Relaxed structures from a DFT study of Si(OEt)4 adsorbed on Mo(110), with half a layer of O in threefold hollows (2×1)

They can include metastable forms and reference structures, such as a clean host or a free molecule. Learned potentials proposed many of the starting structures, and made any amorphous part.

A slab (C8H20Mo64O12Si), relaxed in vdW-DF2 with the first 32 atoms held:
105
Lattice="11.1831 0 0 -3.7277 10.5435 0 0 0 32.8576" pbc="T T F"
Mo 0.932 1.318 5.134
Mo 3.727 1.318 5.134
Mo 6.523 1.318 5.134
Mo 9.319 1.318 5.134
Mo 0 3.954 5.134
Mo 2.796 3.954 5.134
Mo 5.592 3.954 5.134
Mo 8.387 3.954 5.134
Mo -0.932 6.59 5.134
Mo 1.864 6.59 5.134
Mo 4.66 6.59 5.134
Mo 7.456 6.59 5.134
Mo -1.864 9.226 5.134
Mo 0.932 9.226 5.134
Mo 3.727 9.226 5.134
Mo 6.523 9.226 5.134
Mo 0 0 7.417
Mo 2.796 0 7.417
Mo 5.592 0 7.417
Mo 8.387 0 7.417
Mo -0.932 2.636 7.417
Mo 1.864 2.636 7.417
Mo 4.66 2.636 7.417
Mo 7.456 2.636 7.417
Mo -1.864 5.272 7.417
Mo 0.932 5.272 7.417
Mo 3.727 5.272 7.417
Mo 6.523 5.272 7.417
Mo -2.796 7.907 7.417
Mo 0 7.907 7.417
Mo 2.796 7.907 7.417
Mo 5.592 7.907 7.417
Mo 2.789 3.963 9.649
Mo 0.928 1.324 9.724
Mo 3.722 1.338 9.686
Mo 6.514 1.331 9.742
Mo 9.293 1.347 9.7
Mo 0.001 3.966 9.724
Mo 8.35 3.974 9.696
Mo 1.86 6.601 9.681
Mo 4.669 6.585 9.732
Mo 7.454 6.615 9.717
Mo -1.863 9.247 9.725
Mo 0.908 9.237 9.673
Mo 3.72 9.235 9.732
Mo 6.494 9.243 9.668
Mo 5.593 3.944 9.757
Mo -0.941 6.598 9.756
Mo 11.054 0.015 11.944
Mo 5.46 0.062 11.93
Mo 10.092 2.806 11.948
Mo 3.682 5.313 11.922
Mo 2.638 8 11.944
Mo 1.885 2.563 11.97
Mo 4.435 2.68 11.96
Mo 1.01 5.225 11.976
Mo 9.286 5.307 11.964
Mo 0.04 7.859 12
Mo 5.539 7.919 11.961
Mo 8.187 8.078 11.985
Mo -0.928 10.454 11.975
Mo 4.656 10.542 12.001
Mo 7.501 2.664 12.061
Mo 6.54 5.247 12.071
O 1.301 0.893 13.113
O 6.878 0.957 13.139
O 0.476 3.526 13.132
O -0.392 6.169 13.147
O 5.07 6.257 13.147
O 4.112 8.874 13.142
O -1.383 8.832 13.175
O 8.058 6.369 13.406
O 6.706 3.802 13.737
O 4.553 2.498 14.437
H 3.557 0.683 14.599
C 8.282 6.408 14.879
H 8.546 2.192 15.036
H -1.84 6.614 15.016
Si 5.868 3.356 15.082
H 7.68 8.469 15.199
C 3.843 1.483 15.279
H 1.936 2.53 15.263
H 8.053 5.409 15.25
H 6.349 7.294 15.332
H 3.34 4.849 15.431
H 4.327 6.313 15.413
C 7.405 7.467 15.539
H 3.884 10.442 15.471
H 4.571 1.088 15.99
C 8.12 1.937 16.01
C 2.621 2.069 15.976
O 5.346 4.603 16.001
C 4.119 5.398 15.968
O 6.741 2.413 16.086
H 9.206 0.087 16.221
C 8.166 0.43 16.246
H 2.085 1.256 16.475
H 7.554 7.419 16.622
H 2.906 2.803 16.732
H 8.682 2.474 16.779
H 7.745 0.183 17.223
C 3.693 5.708 17.399
H 2.791 6.327 17.387
H 4.481 6.253 17.921
H 3.48 4.793 17.956
